Relaxed structures: amorphous SiO2/HfO2 with an oxide layer of 50% V and 50% Yb

Each slab has the added oxide between SiO2 below and HfO2 above. Learned potentials melted, quenched and relaxed it. DFT then relaxed only its middle, for up to 12 steps.

A slab (Hf24O112Si24V4Yb4), relaxed in r2SCAN:
168
Lattice="10.5 0 0 0 10.5 0 0 0 29" pbc="T T F"
O 4.412 6.795 5.009
O 7.144 5.593 5.11
O 6.762 8.245 5.149
O 9.366 8.758 5.157
O 7.743 0.365 5.343
O 1.712 7.989 5.339
O 1.966 5.513 5.545
Si 6.051 6.814 5.524
O 9.973 4.476 5.592
Si 2.872 6.86 5.73
Si 7.913 9.271 5.738
O 7.751 3.126 5.888
Si 8.308 4.665 5.914
O 5.55 1.588 6.019
Si 0.274 8.526 5.977
Si 7.18 1.645 6.218
Si 0.908 4.649 6.451
O 0.64 10.018 6.468
O 3.124 0.401 6.57
O 1.903 3.441 6.974
Si 4.538 0.977 7.137
O 5.881 6.712 7.136
O 10.245 7.582 7.177
O 8.402 5.485 7.311
O 3.268 7.054 7.307
Si 1.796 0.036 7.439
O 7.734 9.245 7.386
O 4.245 4.676 7.512
O 7.498 1.3 7.796
O 0.429 5.288 7.883
Si 4.544 6.226 7.894
Si 3.195 3.532 7.986
Si 9.655 6.299 7.962
O 5.365 10.351 7.987
O 4.045 2.17 8.095
O 1.057 1.199 8.334
Si 6.973 10.341 8.345
O 2.264 9.379 8.485
O 2.81 3.972 9.517
O 4.519 6.251 9.502
O 9.355 6.727 9.48
O 7.352 10.079 9.85
Si 0.584 1.27 9.888
O 9.731 2.156 10.085
Si 2.051 9.399 10.106
O 6.949 6.685 10.287
O 0.657 10.226 10.4
Si 8.457 6.171 10.698
Si 5.403 6.648 10.744
O 1.726 1.995 10.78
Si 1.985 3.583 10.843
O 0.546 4.333 10.822
O 8.486 4.562 10.769
O 1.9 7.962 10.84
O 3.374 10.101 10.813
O 5.169 8.216 11.035
Si 9.677 3.468 11.096
Yb 7.249 8.932 11.473
Si 4.341 9.386 11.915
O 8.653 7.077 12.03
O 5.246 5.853 12.133
O 2.656 3.835 12.308
Si 1.971 7.846 12.486
O 5.656 10.047 12.534
O 9.584 3.016 12.6
O 2.097 6.271 12.827
O 3.379 8.567 12.916
O 6.975 1.732 13.177
O 0.707 8.463 13.205
O 8.158 9.539 13.307
Si 2.484 4.882 13.521
Si 5.434 5.546 13.714
V 7.268 0.365 14.05
Yb 9.465 7.717 13.96
O 6.672 4.609 14.076
Yb 8.355 3.189 14.231
O 3.977 4.977 14.218
O 9.084 5.319 14.781
O 1.651 4.687 14.896
O 5.654 6.688 14.865
O 8.47 1.109 15.101
O 6.079 10.389 15.312
O 10.226 3.125 15.544
O 0.39 6.842 15.483
O 9.798 9.303 15.51
O 3.011 8.117 15.656
V 0.018 5.129 15.774
O 8.113 7.384 16.009
Hf 7.079 5.628 16.069
Yb 3.695 6.286 16.175
O 7.573 3.702 16.308
Hf 10.139 1.385 16.384
Hf 1.347 8.554 16.437
O 1.269 0.117 16.462
Si 8.875 8.644 16.668
O 3.946 0.334 16.852
V 5.569 0.071 16.965
O 5.382 5.219 17.119
O 7.852 9.601 17.422
O 10.07 5.156 17.453
O 1.929 6.405 17.483
O 10.089 8.262 17.704
O 6.078 1.572 17.859
O 8.87 1.835 17.917
O 0.818 2.043 17.935
O 5.563 9.206 18.06
Hf 2.287 0.691 18.237
Hf 7.44 3.219 18.183
O 4.147 7.082 18.292
O 7.481 5.432 18.366
O 1.983 9.017 18.416
O 3.407 2.309 18.563
Hf 5.475 5.624 19.12
V 2.54 6.299 19.115
O 3.453 4.9 19.277
Hf 7.49 9.108 19.38
Hf 9.566 5.561 19.516
Hf 4.885 1.753 19.599
Hf 10.181 2.174 19.57
Hf 0.109 8.904 19.553
O 9.079 10.204 19.634
O 3.68 0.102 19.726
O 5.958 3.61 19.748
O 8.723 3.671 19.698
O 8.806 7.492 19.736
Hf 4.28 8.717 19.663
O 0.792 6.862 19.886
O 0.976 0.367 19.965
O 0.694 3.826 20.041
O 6.079 7.444 20
O 6.28 0.1 20.117
O 3.154 7.312 20.452
O 4.923 1.971 21.675
O 10.176 1.969 21.651
O 4.922 5.47 21.674
O 10.175 5.468 21.651
O 4.921 8.97 21.674
O 10.175 8.969 21.651
O 2.204 1.963 21.86
O 7.449 1.972 21.858
O 2.203 5.465 21.857
O 7.449 5.47 21.859
O 2.204 8.965 21.86
O 7.447 8.97 21.861
Hf 1.09 0.214 22.139
Hf 1.09 3.714 22.136
Hf 1.089 7.215 22.136
Hf 6.334 0.221 22.156
Hf 6.334 3.72 22.157
Hf 6.334 7.219 22.156
Hf 8.927 1.969 23.238
Hf 8.927 5.468 23.238
Hf 8.926 8.969 23.238
Hf 3.67 1.964 23.258
Hf 3.669 5.464 23.256
Hf 3.67 8.964 23.258
O 4.965 0.218 23.63
O 10.217 0.219 23.606
O 4.965 3.718 23.632
O 10.22 3.716 23.607
O 4.965 7.215 23.631
O 10.219 7.219 23.605
O 2.521 0.214 23.679
O 7.779 0.222 23.673
O 2.522 3.714 23.674
O 7.78 3.721 23.674
O 2.522 7.213 23.674
O 7.78 7.219 23.673

A slab (Hf24O112Si24V4Yb4), relaxed in r2SCAN:
168
Lattice="10.5 0 0 0 10.5 0 0 0 29" pbc="T T F"
O 4.008 6.889 5.004
O 0.987 2.714 5.142
O 1.86 5.415 5.13
O 1.375 8.033 5.188
O 0.278 0.039 5.334
O 5.607 4.732 5.374
O 6.736 7.254 5.389
O 9.162 8.438 5.542
Si 2.464 6.873 5.601
O 5.872 1.86 5.725
Si 5.41 6.345 5.698
Si 0.933 4.253 5.763
Si 0.179 8.973 5.841
O 9.908 4.815 5.869
Si 1.073 1.298 5.993
O 6.916 9.828 5.987
O 2.594 0.757 6.215
Si 6.163 3.413 6.191
O 7.766 3.491 6.21
Si 7.649 8.38 6.179
Si 6.219 0.589 6.722
Si 8.824 4.387 7.009
O 2.664 7.051 7.22
O 1.383 4.031 7.293
O 5.21 6.527 7.296
O 4.829 0.07 7.418
O 0.377 8.959 7.439
O 0.527 1.597 7.523
Si 3.307 0.58 7.67
O 5.564 3.476 7.692
O 8.032 5.595 7.689
O 7.292 1.156 7.834
O 7.77 8.082 7.79
Si 3.836 6.4 8.148
O 9.531 3.603 8.25
O 3.392 2.081 8.292
Si 0.557 3.048 8.272
O 3.46 4.846 8.27
Si 4.21 3.451 8.556
O 2.446 10.055 8.632
Si 8.005 6.801 8.774
Si 1.072 9.266 8.859
Si 7.38 1.179 9.458
O 9.47 6.877 9.499
O 4.013 7.031 9.604
O 1.321 7.895 9.683
O 1.058 2.793 9.771
O 0.191 10.213 9.827
O 8.266 2.456 9.947
O 6.946 6.609 9.952
O 8.114 10.326 9.986
O 4.484 3.552 10.146
O 1.022 5.292 10.183
Si 0.36 6.759 10.287
O 6.042 1.303 10.42
Si 9.481 10.324 10.861
Si 0.959 3.879 10.963
Yb 5.324 6.791 11.146
Si 8.819 2.581 11.464
Si 3.941 3.728 11.632
O 9.991 3.7 11.694
O 9.527 1.165 11.771
O 2.326 3.675 11.841
O 0.249 6.903 11.911
O 9.489 9.146 11.928
Si 6.096 1.619 12.038
O 7.409 2.659 12.338
O 4.577 5.061 12.309
O 4.779 2.565 12.489
Si 9.92 7.914 12.833
O 6.127 0.334 12.948
O 5.927 7.84 12.967
O 1.094 0.578 13.41
O 8.558 7.282 13.371
Si 7.043 7.175 13.96
O 0.337 8.386 14.123
Yb 5.449 4.119 14.198
O 6.726 5.668 14.347
O 3.345 8.672 14.434
Yb 5.463 9.613 14.489
V 0.334 0.644 14.831
O 6.426 2.442 15.022
V 1.84 8.628 15.133
O 9.142 10.468 15.071
O 4.101 0.653 15.287
O 10.364 2.183 15.286
O 7.002 8.163 15.262
O 4.23 3.31 15.738
O 8.519 3.76 15.719
O 9.499 6.48 15.709
Hf 8.177 1.709 15.787
O 1.367 10.17 16.035
O 6.576 0.251 16.087
V 5.002 1.818 16.06
Yb 8.997 8.542 16.097
O 1.78 7.344 16.172
V 8.99 5.137 16.573
O 8.035 1.547 17.699
O 7.789 5.656 17.67
O 5.215 1.578 17.831
O 10.235 4.856 17.811
O 5.094 5.751 17.928
O 10.402 8.674 17.855
O 7.821 8.773 17.862
O 2.583 1.861 17.963
O 5.303 8.847 18.045
O 0.105 1.804 18.139
O 2.289 5.286 18.094
O 2.494 8.907 18.129
Hf 6.615 0.004 18.235
Hf 1.491 7.145 18.346
Hf 1.451 0.162 18.374
Hf 1.391 3.478 18.435
Hf 6.415 7.122 18.382
Hf 9.134 1.842 19.511
Hf 4.064 1.933 19.549
Hf 3.99 5.272 19.497
Hf 9.203 8.767 19.52
O 8.117 3.542 19.62
Hf 9.071 5.213 19.61
Hf 3.948 8.905 19.578
O 8.092 0.033 19.682
O 8.039 7.024 19.74
O 2.867 0.176 19.815
O 2.785 3.539 19.83
O 2.895 7.099 19.763
O 5.398 0.118 19.948
O 0.118 7.001 19.869
O 0.149 10.422 19.936
O 0.125 3.627 20.009
O 5.235 3.581 19.997
O 5.367 7.133 20.059
O 4.222 1.813 21.642
O 9.473 1.817 21.631
O 4.222 5.313 21.642
O 9.476 5.319 21.628
O 4.218 8.82 21.643
O 9.472 8.827 21.628
O 1.504 1.818 21.834
O 6.75 1.815 21.836
O 1.505 5.315 21.83
O 6.75 5.318 21.828
O 1.502 8.819 21.835
O 6.748 8.818 21.829
Hf 0.388 0.069 22.116
Hf 5.634 0.066 22.125
Hf 0.39 3.566 22.113
Hf 5.637 3.566 22.122
Hf 0.392 7.067 22.111
Hf 5.636 7.067 22.123
Hf 2.974 1.814 23.228
Hf 8.228 1.816 23.218
Hf 2.973 5.312 23.226
Hf 8.227 5.318 23.213
Hf 2.972 8.816 23.229
Hf 8.225 8.818 23.214
O 1.826 0.068 23.649
O 4.27 0.065 23.604
O 7.08 0.065 23.647
O 9.521 0.069 23.591
O 1.826 3.567 23.649
O 4.27 3.562 23.598
O 7.081 3.57 23.644
O 9.521 3.568 23.584
O 1.829 7.064 23.644
O 4.271 7.065 23.598
O 7.082 7.069 23.642
O 9.523 7.07 23.581

A slab (Hf24O112Si24V4Yb4), relaxed in r2SCAN:
168
Lattice="10.5 0 0 0 10.5 0 0 0 30" pbc="T T F"
O 7.545 0.778 5.423
O 10.329 0.141 5.539
O 1.851 8.677 5.651
O 4.796 1.503 5.766
O 2.276 0.732 5.917
O 6.737 3.185 5.935
O 2.401 5.958 5.868
O 8.548 8.969 6.146
Si 8.825 0.057 6.151
Si 6.364 1.635 6.18
O 4.416 7.71 6.152
Si 1.202 10.078 6.244
O 6.147 5.694 6.346
Si 2.773 7.508 6.304
O 2.776 3.269 6.427
Si 3.366 1.736 6.533
Si 2.027 4.667 6.836
O 0.393 4.509 6.883
Si 6.69 4.343 7.047
O 9.346 6.672 7.087
Si 5.548 6.995 7.108
Si 8.456 7.984 7.412
O 8.212 4.478 7.59
O 6.854 7.806 7.62
O 8.913 0.657 7.683
Si 9.656 5.201 7.698
O 6.475 1.238 7.762
O 0.888 9.844 7.834
O 2.497 7.604 7.903
O 3.584 1.217 8.049
O 5.593 3.934 8.189
O 2.55 5.073 8.324
O 4.798 6.534 8.468
Si 7.773 1.135 8.745
O 9.142 8.653 8.716
Si 3.217 6.475 8.814
Si 0.05 9.358 9.137
O 10.115 5.268 9.246
O 7.736 2.627 9.376
Si 3.704 1.412 9.644
Si 6.18 3.155 9.557
O 0.746 8.006 9.665
O 7.521 0.134 9.929
O 5.221 1.912 9.952
O 3.111 0.032 10.319
O 0.372 10.468 10.288
O 2.863 6.728 10.382
O 2.858 2.553 10.479
O 6.353 4.145 10.805
Si 9.952 5.282 10.874
Si 1.531 7.47 10.938
Si 1.737 10.321 11.208
O 8.47 5.919 11.265
O 5.934 6.585 11.264
O 5.882 9.213 11.36
Si 7.199 10.166 11.442
Si 6.934 5.398 11.61
O 0.455 6.409 11.606
O 10.127 3.889 11.661
O 8.555 9.407 11.828
O 1.737 8.812 11.857
Si 2.832 2.298 12.104
Si 5.649 7.871 12.246
O 1.731 1.047 12.294
O 6.75 0.876 12.465
O 4.283 1.878 12.636
O 2.148 3.482 12.922
O 4.211 7.723 12.894
Yb 8.865 7.881 13.074
O 7.095 4.99 13.194
Hf 0.277 3.162 13.416
O 6.841 7.764 13.355
Si 5.577 1.366 13.477
O 9.65 1.625 14.073
O 6.158 2.683 14.3
O 10.223 4.753 14.4
O 4.653 5.028 14.46
O 8.59 9.584 14.502
O 5.146 0.364 14.633
V 6.17 4.388 14.575
O 0.799 10.099 14.629
Yb 4.083 7.151 14.845
O 0.626 7.443 14.789
V 9.815 0.18 15.054
O 8.591 6.838 15.137
O 3.15 9.088 15.257
O 1.245 2.699 15.444
V 10.133 6.166 15.394
O 5.576 8.163 15.947
O 6.736 4.806 16.154
Yb 7.667 8.555 16.224
Hf 1.512 8.705 16.228
Hf 4.724 9.929 16.324
O 2.533 6.792 16.474
O 9.9 9.344 16.592
O 9.973 1.24 16.765
V 1.043 1.988 16.917
O 6.684 10.304 16.933
O 2.134 0.55 17.018
O 10.32 5.965 17.049
O 3.449 8.616 17.821
Si 3.316 6.951 17.927
O 4.75 6.226 17.971
Hf 6.218 4.852 18.128
O 0.931 3.263 18.175
O 4.618 0.181 18.316
O 4.901 3.418 18.275
O 7.938 3.615 18.428
O 8.136 8.806 18.409
O 1.027 8.855 18.387
Hf 9.816 10.107 18.512
Yb 9.584 4.932 18.751
O 7.613 6.152 18.958
Hf 2.696 10.268 18.968
Hf 6.536 10.35 18.981
O 8.37 0.854 19.199
O 2.339 6.553 19.158
O 0.747 0.815 19.299
O 3.023 1.446 20.024
O 6.131 1.44 20.15
Hf 1.279 2.591 20.13
Hf 7.848 2.582 20.107
Hf 4.547 2.782 20.072
O 9.949 6.522 20.095
Hf 1.085 7.719 20.124
Hf 8.165 7.689 20.098
O 9.815 9.069 20.425
O 9.832 3.505 20.455
O 6.296 3.961 20.529
O 6.562 9 20.464
O 2.796 3.858 20.569
O 2.564 9.126 20.567
O 1.068 2.636 22.204
O 4.569 2.636 22.201
O 8.072 2.638 22.199
O 1.061 7.887 22.196
O 4.57 7.886 22.196
O 8.08 7.888 22.196
O 1.067 5.162 22.392
O 4.568 5.161 22.393
O 8.069 5.163 22.388
O 1.068 10.414 22.391
O 4.569 10.411 22.392
O 8.071 10.414 22.388
Hf 2.816 4.046 22.686
Hf 6.319 4.047 22.683
Hf 9.817 4.045 22.684
Hf 2.817 9.3 22.68
Hf 6.322 9.299 22.678
Hf 9.819 9.295 22.681
Hf 1.068 1.38 23.786
Hf 4.57 1.383 23.783
Hf 8.071 1.381 23.782
Hf 1.066 6.634 23.78
Hf 4.569 6.633 23.78
Hf 8.071 6.633 23.779
O 2.815 7.926 24.148
O 6.322 7.926 24.148
O 2.819 0.234 24.207
O 6.32 0.234 24.206
O 9.819 0.23 24.209
O 2.819 2.676 24.159
O 6.321 2.675 24.154
O 9.815 2.673 24.158
O 2.817 5.487 24.208
O 6.319 5.485 24.207
O 9.816 5.482 24.208
O 9.82 7.925 24.159

A slab (Hf24O112Si24V4Yb4), relaxed in r2SCAN:
168
Lattice="10.5 0 0 0 10.5 0 0 0 29" pbc="T T F"
O 3.939 5.173 5.082
O 6.318 6.711 5.059
O 8.316 8.392 5.238
O 1.421 1.264 5.313
O 9.181 1.003 5.38
O 1.202 4.577 5.378
O 3.978 0.631 5.514
O 5.67 9.144 5.546
O 0.269 9.429 5.514
O 8.992 4.563 5.576
O 10.44 6.802 5.585
O 6.534 1.057 5.738
Si 5.37 5.598 5.751
Si 6.825 8.054 5.821
Si 0.126 0.5 5.897
O 6.305 4.277 5.907
Si 9.786 8.22 5.944
Si 2.709 4.539 5.97
Si 10.389 5.257 6.059
Si 5.329 0.082 6.189
Si 2.78 1.459 6.182
O 3.137 3.019 6.267
Si 7.97 1.132 6.461
Si 7.769 4.099 6.566
O 8.038 2.604 7.096
O 4.993 6.322 7.152
O 2.613 5.385 7.354
O 7.034 8.044 7.45
O 0.086 0.824 7.509
O 9.595 8.329 7.56
O 8.042 10.459 7.573
O 2.591 0.856 7.683
O 10.423 5.112 7.693
O 5.168 0.045 7.811
O 7.86 4.992 7.915
Si 8.206 8.943 8.138
Si 3.793 6.082 8.195
Si 1.27 0.757 8.61
Si 9.235 4.966 8.785
O 3.841 7.566 8.903
Si 5.421 0.339 9.335
O 6.895 0.962 9.61
O 0.957 1.997 9.622
O 3.953 5.156 9.591
O 1.271 9.977 9.608
O 9.464 3.691 9.667
O 8.198 8.721 9.727
O 8.99 6.215 9.784
O 4.38 1.38 9.99
O 6.34 6.981 9.957
Si 4.989 7.886 10.041
O 5.397 9.427 10.04
Si 7.887 7.24 10.395
Si 10.258 2.595 10.495
O 9.026 1.655 10.962
Si 7.448 1.3 11.072
Si 4.029 4.928 11.246
Si 1.122 9.547 11.193
O 1.686 8.029 11.353
Si 4.604 1.975 11.489
O 4.373 7.74 11.503
O 6.301 2.376 11.63
O 3.739 3.332 11.583
O 10.029 9.518 11.592
O 0.418 3.246 11.838
O 5.481 5.136 11.895
O 8.065 7.158 12.002
O 7.512 0.01 12.065
O 2.898 5.817 12.086
O 1.848 0.019 12.239
Si 2.957 7.467 12.223
O 4.388 0.885 12.612
Si 8.922 9.973 12.658
O 9.871 5.609 13.061
V 10.128 3.911 13.247
O 8.552 3.24 13.31
Yb 6.478 4.075 13.314
O 3.042 8.343 13.592
V 8.702 6.859 13.736
O 9.484 0.549 13.752
O 8.662 8.769 13.756
Hf 3.09 10.407 13.835
O 6.404 2.116 14.429
O 7.329 5.927 14.361
O 3.028 1.997 14.647
O 0.354 3.369 14.655
Hf 8.281 1.73 15.001
O 9.689 7.119 15.096
O 5.308 4.29 15.162
O 1.586 10.362 15.211
Yb 10.231 9.388 15.291
O 4.636 0.153 15.373
Hf 4.738 2.228 15.554
Yb 1.304 1.938 15.921
O 7.559 0.238 16.094
Hf 6.059 5.871 16.121
O 8.335 3.289 16.176
O 4.362 7.141 16.195
O 9.919 0.824 16.288
Yb 5.989 9.403 16.352
O 7.124 7.593 16.488
O 3.002 3.431 16.801
O 9.632 8.828 17.336
O 7.385 5.367 17.621
O 5.095 2.302 17.675
O 0.116 2.758 17.708
O 9.936 5.557 17.816
Hf 8.933 0.187 17.908
O 4.866 5.567 17.908
V 3.909 7.141 17.894
Hf 8.664 7.191 17.947
Hf 8.775 3.757 18.005
O 4.52 8.854 17.996
O 2.295 6.773 18.309
O 7.212 9.68 18.35
V 3.413 3.108 18.397
O 7.909 1.842 18.475
O 2.583 1.6 18.64
O 2.186 4.034 19.303
Hf 0.725 5.684 19.35
Hf 6.173 2.129 19.407
Hf 0.8 2.203 19.449
O 7.236 7.266 19.41
Hf 6.2 5.509 19.452
Hf 5.857 8.961 19.518
O 10.088 0.591 19.606
O 7.335 3.888 19.624
O 4.766 3.686 19.808
O 9.981 7.145 19.795
O 4.707 7.184 19.837
O 5.192 0.363 19.917
O 10.12 3.898 19.901
O 0.773 2.067 21.526
O 6.023 2.068 21.528
O 0.773 5.577 21.524
O 6.024 5.573 21.528
O 0.775 9.074 21.525
O 6.024 9.074 21.528
O 3.496 2.077 21.722
O 8.745 2.078 21.722
O 3.496 5.577 21.723
O 8.745 5.577 21.72
O 3.496 9.076 21.721
O 8.747 9.075 21.721
Hf 4.612 0.327 22.011
Hf 9.862 0.327 22.009
Hf 4.61 3.827 22.014
Hf 9.859 3.828 22.011
Hf 4.611 7.328 22.011
Hf 9.862 7.327 22.009
Hf 2.026 2.074 23.11
Hf 7.276 2.074 23.112
Hf 2.025 5.576 23.11
Hf 7.276 5.576 23.112
Hf 2.025 9.075 23.11
Hf 7.277 9.075 23.111
O 0.732 0.326 23.482
O 3.173 0.326 23.535
O 5.983 0.327 23.484
O 8.424 0.326 23.534
O 0.733 3.828 23.48
O 3.173 3.826 23.538
O 5.983 3.826 23.486
O 8.424 3.828 23.538
O 0.732 7.328 23.482
O 3.173 7.326 23.536
O 5.983 7.33 23.484
O 8.425 7.324 23.536

A slab (Hf24O112Si24V4Yb4), relaxed in r2SCAN:
168
Lattice="10.5 0 0 0 10.5 0 0 0 30" pbc="T T F"
O 1.486 5.811 5.349
O 1.448 0.438 5.643
O 2.027 2.975 5.605
O 0.643 8.482 5.705
O 9.312 0.175 6.024
O 3.98 1.221 6.02
O 10.128 4.132 6.102
Si 1.259 4.335 6.062
O 6.756 0.891 6.186
Si 2.407 1.551 6.338
Si 1.515 7.2 6.258
O 5.111 9.277 6.266
Si 0.287 9.986 6.265
O 3.102 7.544 6.472
Si 5.26 0.381 6.591
Si 8.188 0.898 6.998
Si 4.492 8.036 7.15
O 8.543 2.497 7.324
O 7.865 5.227 7.278
O 5.612 6.841 7.345
Si 9.067 4.085 7.357
O 1.867 4.511 7.565
O 0.76 6.857 7.664
O 0.387 9.993 7.888
O 2.063 1.444 7.969
Si 6.961 6.324 8.144
O 5.217 0.581 8.191
O 8.077 10.421 8.343
Si 0.943 5.465 8.485
O 10.018 4.666 8.608
O 7.754 7.709 8.577
O 4.125 8.691 8.606
Si 0.948 0.635 8.889
Si 7.734 9.175 9.328
Si 4.861 9.972 9.3
O 10.417 1.821 9.383
O 6.619 5.408 9.459
O 6.224 9.282 9.841
O 1.517 5.638 9.935
O 1.461 10.326 10.253
O 8.389 3.566 10.418
O 4.184 0.184 10.543
O 8.686 9.435 10.624
Si 9.713 2.605 10.653
Si 6.991 4.392 10.676
O 5.745 3.342 10.92
O 3.069 3.791 10.981
Si 1.695 4.594 11.138
O 0.458 3.508 11.36
O 9.244 1.414 11.613
O 0.825 8.112 11.686
Si 1.674 9.524 11.661
Si 8.42 0.006 11.867
Si 4.4 3.421 11.853
O 7.05 5.358 12.005
O 6.871 0.271 12.073
O 3.196 9.014 12.202
O 1.852 5.651 12.341
Yb 4.898 0.205 12.476
O 3.942 2.088 12.647
Si 1.01 6.961 12.819
O 5.162 7.226 12.819
O 4.687 4.668 12.863
O 1.187 10.476 12.919
Si 5.879 5.747 13.06
O 9.129 9.889 13.181
O 10.206 6.327 13.511
V 3.717 7.902 13.655
Yb 1.673 2.205 13.849
O 1.947 7.612 13.983
Si 10.388 10.329 14.106
O 10.458 1.365 14.558
O 6.475 5.754 14.575
O 6.459 1.132 14.691
O 9.255 4.082 14.678
Si 10.362 5.216 14.713
O 4.148 9.137 14.696
O 1.365 4.482 14.755
O 3.902 6.6 15.024
O 3.862 3.39 15.093
O 0.016 9.209 15.242
O 2.685 1.104 15.25
Hf 2.99 4.959 15.957
Si 3.529 2.146 16.094
O 10.128 5.983 16.155
V 5.958 6.285 16.233
V 6.491 1.167 16.304
Yb 8.538 4.392 16.603
O 5.582 7.906 16.62
Hf 3.541 8.104 16.701
O 4.823 1.456 16.814
Yb 0.262 7.955 16.849
O 4.816 5.233 16.975
O 2.246 6.605 16.997
O 7.183 10.233 16.987
O 7.342 2.582 17.065
O 7.365 6.034 17.097
O 2.623 3.058 17.175
O 2.064 9.332 17.21
O 9.361 8.447 18.533
O 8.797 4.096 18.728
O 3.868 8.325 18.7
O 1.112 1.021 18.891
O 8.947 1.011 18.915
O 0.83 4.792 18.861
Hf 7.808 9.747 18.855
O 3.515 1.077 18.987
O 3.188 4.691 19.147
O 1.246 7.648 19.136
Hf 2.346 9.849 19.149
Hf 7.592 2.518 19.166
Hf 2.194 2.745 19.176
O 6.501 0.769 19.538
V 1.875 6.034 19.592
O 6.525 8.713 19.841
O 5.832 3.09 19.995
O 5.834 6.154 20.198
Hf 10.26 0.956 20.418
Hf 4.812 1.175 20.443
Hf 9.876 4.509 20.386
Hf 4.913 7.901 20.378
Hf 10.079 8.015 20.427
O 0.681 2.849 20.547
Hf 4.699 4.663 20.454
O 0.892 9.703 20.59
O 8.918 6.32 20.844
O 8.856 9.726 20.84
O 3.765 9.812 20.849
O 3.454 2.758 20.9
O 8.65 2.788 20.918
O 3.34 6.385 20.879
O 0.867 6.047 20.969
O 4.673 1.032 22.539
O 9.92 1.041 22.527
O 4.677 4.534 22.537
O 9.922 4.539 22.531
O 4.677 8.027 22.542
O 9.924 8.036 22.532
O 2.146 1.027 22.723
O 7.393 1.042 22.731
O 2.147 4.526 22.725
O 7.395 4.544 22.736
O 2.151 8.025 22.73
O 7.395 8.038 22.734
Hf 3.263 2.779 23.016
Hf 8.508 2.791 23.016
Hf 3.265 6.275 23.02
Hf 8.51 6.29 23.02
Hf 3.263 9.778 23.021
Hf 8.508 9.791 23.014
Hf 0.673 1.029 24.111
Hf 5.924 1.037 24.125
Hf 0.674 4.527 24.114
Hf 5.924 4.537 24.127
Hf 0.675 8.027 24.116
Hf 5.926 8.034 24.129
O 1.822 2.775 24.538
O 4.63 2.786 24.494
O 7.073 2.788 24.547
O 9.881 2.787 24.487
O 1.819 6.274 24.539
O 4.627 6.278 24.502
O 9.879 6.285 24.493
O 1.818 9.777 24.538
O 4.627 9.784 24.5
O 7.07 9.788 24.544
O 9.877 9.79 24.485
O 7.072 6.29 24.552
